Relaxed structures: Pm-3m ThTe(110) on P4/mmm MnGa(001)

3 cells of ThTe(110) on 8 of MnGa(001), with [1-10] along [100]; the film is strained by +1.6% and −4.3% in the plane and +1.4% along its normal. The learned potential PET-MAD placed the film on the substrate, for up to three pairs of terminations. DFT then relaxed up to 6 Å on each side of the interface, with the rest of the substrate held and the rest of the film rigid, and the same atoms of each slab alone.

The strained slab of Pm-3m ThTe(110) alone (15 Te and 15 Th atoms), relaxed in r2SCAN+rVV10:
30
Lattice="5.5319 0 0 0 11.0638 0 0 0 25.6" pbc="T T F"
Te 1.411 1.382 7.234
Te 1.411 5.07 7.234
Te 1.411 8.758 7.234
Th 4.174 3.226 7.5
Th 4.174 6.914 7.5
Th 4.174 10.602 7.5
Th 1.411 3.225 10.01
Th 1.411 6.913 10.01
Th 1.411 10.601 10.01
Te 4.177 1.381 10.082
Te 4.177 5.069 10.082
Te 4.177 8.757 10.082
Te 1.412 1.38 12.801
Th 4.178 3.224 12.801
Te 1.412 5.068 12.801
Th 4.178 6.912 12.801
Te 1.412 8.756 12.801
Th 4.178 10.6 12.801
Te 4.174 1.382 15.512
Te 4.174 5.07 15.512
Te 4.174 8.758 15.512
Th 1.41 3.231 15.588
Th 1.41 6.918 15.588
Th 1.41 10.607 15.588
Th 4.17 3.23 18.088
Th 4.17 6.918 18.088
Th 4.17 10.605 18.088
Te 1.408 1.387 18.399
Te 1.408 5.075 18.399
Te 1.408 8.763 18.399

The interface (32 Ga, 32 Mn, 15 Te and 15 Th atoms), relaxed in r2SCAN+rVV10:
94
Lattice="5.5319 0 0 0 11.0638 0 0 0 40.32" pbc="T T F"
Mn 0 0 6.843
Mn 2.766 0 6.843
Mn 0 2.766 6.843
Mn 2.766 2.766 6.843
Mn 0 5.532 6.843
Mn 2.766 5.532 6.843
Mn 0 8.298 6.843
Mn 2.766 8.298 6.843
Ga 1.383 1.383 8.663
Ga 4.149 1.383 8.663
Ga 1.383 4.149 8.663
Ga 4.149 4.149 8.663
Ga 1.383 6.915 8.663
Ga 4.149 6.915 8.663
Ga 1.383 9.681 8.663
Ga 4.149 9.681 8.663
Mn 0 0 10.484
Mn 2.766 0 10.484
Mn 0 2.766 10.484
Mn 2.766 2.766 10.484
Mn 0 5.532 10.484
Mn 2.766 5.532 10.484
Mn 0 8.298 10.484
Mn 2.766 8.298 10.484
Ga 1.383 1.383 12.305
Ga 4.149 1.383 12.305
Ga 1.383 4.149 12.305
Ga 4.149 4.149 12.305
Ga 1.383 6.915 12.305
Ga 4.149 6.915 12.305
Ga 1.383 9.681 12.305
Ga 4.149 9.681 12.305
Mn 0 0 14.126
Mn 2.766 0 14.126
Mn 0 2.766 14.126
Mn 2.766 2.766 14.126
Mn 0 5.532 14.126
Mn 2.766 5.532 14.126
Mn 0 8.298 14.126
Mn 2.766 8.298 14.126
Ga 1.366 1.383 15.933
Ga 4.167 1.383 15.933
Ga 1.365 4.14 15.933
Ga 4.168 4.14 15.933
Ga 1.362 6.915 15.936
Ga 4.172 6.915 15.936
Ga 1.365 9.69 15.934
Ga 4.168 9.689 15.934
Mn 2.768 -0.001 17.691
Mn 2.768 2.766 17.692
Mn 2.768 5.532 17.676
Mn 2.768 8.297 17.675
Mn 0.001 0.026 17.818
Mn 0.001 2.741 17.817
Mn 0.003 5.5 17.774
Mn 0.003 8.329 17.773
Ga 1.379 6.915 19.498
Ga 4.161 6.915 19.495
Ga 1.459 1.382 19.607
Ga 4.076 1.383 19.609
Ga 1.43 4.168 19.561
Ga 4.108 4.171 19.562
Ga 1.429 9.661 19.56
Ga 4.109 9.658 19.561
Th 2.779 3.16 22.2
Th 2.78 6.906 22.209
Th 2.779 10.655 22.2
Te 0.015 1.375 22.617
Te 0.016 5.055 22.608
Te 0.016 8.758 22.608
Te 2.784 1.375 25.197
Th 0.018 3.225 25.212
Te 2.784 5.059 25.158
Th 0.018 6.907 25.215
Te 2.784 8.755 25.157
Th 0.018 10.589 25.212
Te 0.02 1.375 27.943
Th 2.786 3.219 27.943
Te 0.02 5.063 27.943
Th 2.786 6.907 27.943
Te 0.02 8.751 27.943
Th 2.786 10.595 27.943
Te 2.782 1.378 30.653
Th 0.018 3.226 30.73
Te 2.782 5.066 30.653
Th 0.018 6.914 30.73
Te 2.782 8.754 30.653
Th 0.018 10.602 30.73
Th 2.777 3.225 33.23
Th 2.777 6.913 33.23
Th 2.777 10.601 33.23
Te 0.016 1.383 33.541
Te 0.016 5.071 33.541
Te 0.016 8.759 33.541
